Relaxed surfaces of HgAg2 (Immm)

Miller indices refer to the conventional cell with roughly a = 3.0 Å, b = 9.0 Å, c = 4.1 Å. A slab's termination, or an adsorbate's site, needn't be the most stable one. Unless it was free, the lattice is the bulk crystal's, which may come from another functional.

A (101) slab (12 Ag and 6 Hg atoms), relaxed in r2SCAN:
18
Lattice="5.1198 0 0 -2.5599 4.4788 0 0 0 26.6412" pbc="T T F"
Hg 4.973 0 6.797
Ag 2.375 1.518 7.258
Ag -0.185 2.961 7.258
Hg 3.309 0 9.59
Ag 0.694 1.517 9.66
Ag 3.254 2.962 9.66
Hg 1.483 0 12.093
Ag 4.037 1.523 12.098
Ag 1.477 2.956 12.098
Hg 4.815 0 14.549
Ag 2.261 1.523 14.543
Ag -0.299 2.956 14.543
Ag 0.484 1.517 16.981
Ag 3.044 2.962 16.981
Hg 2.99 0 17.052
Ag 3.923 1.518 19.383
Ag 1.363 2.961 19.383
Hg 1.326 0 19.844

A (031) slab (12 Ag and 6 Hg atoms), relaxed in r2SCAN:
18
Lattice="3.0459 0 0 1.523 7.6264 0 0 0 26.5316" pbc="T T F"
Hg 1.527 0.847 7.006
Ag 3.047 3.409 7.249
Ag 1.523 5.929 7.266
Ag 3.047 6.823 9.608
Ag 3.045 1.676 9.686
Hg 1.523 4.23 9.66
Hg 1.524 7.586 12.05
Ag 1.524 2.537 12.069
Ag 3.046 5.049 12.078
Ag 1.521 0.794 14.463
Hg 3.045 3.371 14.482
Ag 1.523 5.908 14.453
Ag 3.047 1.655 16.846
Ag 1.522 4.134 16.924
Hg 3.045 6.727 16.871
Ag 3.046 5.028 19.266
Ag 1.522 7.548 19.282
Hg 1.519 2.483 19.526

A (100) slab (40 Ag and 20 Hg atoms), relaxed in r2SCAN:
60
Lattice="8.2302 0 0 0 8.9576 0 0 0 29.6297" pbc="T T F"
Hg 0 0 7.216
Ag 0 3.058 7.561
Ag 0 5.9 7.561
Hg 2.424 4.479 8.243
Hg 5.806 4.479 8.243
Ag 1.991 1.59 8.828
Ag 6.239 1.59 8.828
Ag 1.991 7.367 8.828
Ag 6.239 7.367 8.828
Hg 4.115 0 9.776
Ag 4.115 2.962 10.173
Ag 4.115 5.996 10.173
Hg 0 0 10.367
Ag 0 2.969 10.418
Ag 0 5.988 10.418
Hg 2.089 4.479 11.69
Hg 6.141 4.479 11.69
Ag 2.124 1.52 11.785
Ag 6.106 1.52 11.785
Ag 2.124 7.437 11.785
Ag 6.106 7.437 11.785
Hg 4.115 0 13.231
Hg 0 0 13.324
Ag 0 2.947 13.326
Ag 4.115 2.978 13.295
Ag 0 6.01 13.326
Ag 4.115 5.98 13.295
Ag 2.085 1.514 14.815
Ag 6.145 1.514 14.815
Hg 2.044 4.479 14.815
Hg 6.186 4.479 14.815
Ag 2.085 7.444 14.815
Ag 6.145 7.444 14.815
Hg 0 0 16.305
Ag 0 2.947 16.304
Ag 4.115 2.978 16.335
Ag 0 6.01 16.304
Ag 4.115 5.98 16.335
Hg 4.115 0 16.399
Ag 2.124 1.52 17.844
Ag 6.106 1.52 17.844
Ag 2.124 7.437 17.844
Ag 6.106 7.437 17.844
Hg 2.089 4.479 17.94
Hg 6.141 4.479 17.94
Ag 0 2.969 19.212
Ag 0 5.988 19.212
Hg 0 0 19.263
Ag 4.115 2.962 19.457
Ag 4.115 5.996 19.457
Hg 4.115 0 19.854
Ag 1.991 1.59 20.802
Ag 6.239 1.59 20.802
Ag 1.991 7.367 20.802
Ag 6.239 7.367 20.802
Hg 2.424 4.479 21.387
Hg 5.806 4.479 21.387
Ag 0 3.058 22.069
Ag 0 5.9 22.069
Hg 0 0 22.414

A (010) slab (12 Ag and 6 Hg atoms), relaxed in r2SCAN:
18
Lattice="3.0459 0 0 0 8.2302 0 0 0 27.8364" pbc="T T F"
Hg 0 0.038 7.299
Ag 1.523 2.098 8.745
Ag 1.523 6.173 8.729
Ag 0 4.139 9.99
Ag 0 0.005 10.276
Hg 1.523 2.108 11.676
Hg 1.523 6.133 11.684
Ag 0 4.125 13.182
Ag 0 8.222 13.227
Ag 1.523 2.066 14.609
Ag 1.523 6.163 14.655
Hg 0 4.155 16.152
Hg 0 8.18 16.161
Ag 1.523 2.053 17.561
Ag 1.523 6.149 17.847
Ag 0 4.115 19.107
Ag 0 8.189 19.092
Hg 1.523 2.019 20.537
